Relaxed crystal structures

Zr3Ga (P63/mmc), relaxed in r2SCAN:
{"group": "P6_3/mmc", "cell": {"a": 6.148, "c": 5.047}, "sites": [["Zr", "6h", 0.828, 0.656, 0.25], ["Ga", "2c", "1/3", "2/3", 0.25]]}

Zr7Ga (C2/c), relaxed in r2SCAN:
{"group": "C2/c", "cell": {"a": 10.136, "b": 11.179, "c": 7.899, "beta": 127.63}, "sites": [["Ga", "4e", 0, 0.9131, 0.25], ["Zr", "4e", 0, 0.4158, 0.25], ["Zr", "8f", 0.237, 0.9292, 0.7372], ["Zr", "8f", 0.1276, 0.1666, 0.505], ["Zr", "8f", 0.129, 0.6712, 0.4998]]}

Zr3Ga (I-4), relaxed in r2SCAN:
{"group": "I-4", "cell": {"a": 11.151, "c": 5.512}, "sites": [["Zr", "8g", 0.0806, 0.108, 0.2325], ["Zr", "8g", 0.3606, 0.0295, 0.9812], ["Zr", "8g", 0.1801, 0.2155, 0.7557], ["Ga", "8g", 0.2946, 0.0409, 0.4736]]}

Zr9Ga7 (P312), relaxed in r2SCAN:
{"group": "P312", "cell": {"a": 8.073, "c": 5.637}, "sites": [["Ga", "1c", "1/3", "2/3", 0], ["Zr", "1d", "1/3", "2/3", 0.5], ["Zr", "1e", "2/3", "1/3", 0], ["Zr", "1f", "2/3", "1/3", 0.5], ["Zr", "6l", 0.2458, 0.0002, 0.2497], ["Ga", "6l", 0.6079, 0, 0.2501]]}

Zr3Ga (I-4), relaxed in PBE:
{"group": "I-4", "cell": {"a": 11.146, "c": 5.519}, "sites": [["Zr", "8g", 0.0826, 0.1073, 0.2255], ["Zr", "8g", 0.3596, 0.0268, 0.9812], ["Zr", "8g", 0.1838, 0.2173, 0.7563], ["Ga", "8g", 0.2931, 0.0376, 0.4747]]}

Zr3Ga (I-42m), relaxed in r2SCAN:
{"group": "I-42m", "cell": {"a": 11.053, "c": 5.58}, "sites": [["Zr", "8i", 0.0947, 0.0947, 0.2124], ["Zr", "8f", 0.3589, 0, 0], ["Zr", "8i", 0.2079, 0.2079, 0.7627], ["Ga", "8g", 0.288, 0, 0.5]]}

Zr5Ga3 (I4/mcm), relaxed in PBE:
{"group": "I4/mcm", "cell": {"a": 7.237, "c": 12.425}, "sites": [["Zr", "4c", 0, 0, 0], ["Zr", "16l", 0.1611, 0.6611, 0.153], ["Ga", "4a", 0, 0, 0.25], ["Ga", "8h", 0.3662, 0.8662, 0]]}

Zr3Ga (Pnma), relaxed in PBE:
{"group": "Pnma", "cell": {"a": 7.118, "b": 8.675, "c": 5.624}, "sites": [["Zr", "4c", 0.0247, 0.25, 0.8851], ["Zr", "8d", 0.1832, 0.0366, 0.353], ["Ga", "4c", 0.8908, 0.25, 0.4105]]}

Zr11Ga5 (I422), relaxed in PBE:
{"group": "I422", "cell": {"a": 10.978, "c": 5.484}, "sites": [["Zr", "2a", 0, 0, 0], ["Ga", "2b", 0, 0, 0.5], ["Zr", "4c", 0, 0.5, 0], ["Zr", "16k", 0.0814, 0.2215, 0.2472], ["Ga", "8j", 0.1614, 0.6614, 0.25]]}

Zr2Ga (P63/mmc), relaxed in r2SCAN:
{"group": "P6_3/mmc", "cell": {"a": 4.858, "c": 5.856}, "sites": [["Zr", "2a", 0, 0, 0], ["Zr", "2c", "1/3", "2/3", 0.25], ["Ga", "2d", "1/3", "2/3", 0.75]]}

Zr11Ga5 (Amm2), relaxed in r2SCAN:
{"group": "Amm2", "cell": {"a": 5.651, "b": 14.478, "c": 8.097}, "sites": [["Zr", "2a", 0, 0, 0.235], ["Zr", "4d", 0, 0.123, 0.8824], ["Zr", "2a", 0, 0, 0.6009], ["Ga", "4d", 0, 0.3058, 0.7032], ["Zr", "2b", 0.5, 0, 0.7884], ["Zr", "4e", 0.5, 0.1238, 0.144], ["Ga", "2b", 0.5, 0, 0.4229], ["Ga", "4e", 0.5, 0.3059, 0.3249], ["Zr", "8f", 0.2552, 0.3291, 0.0137]]}
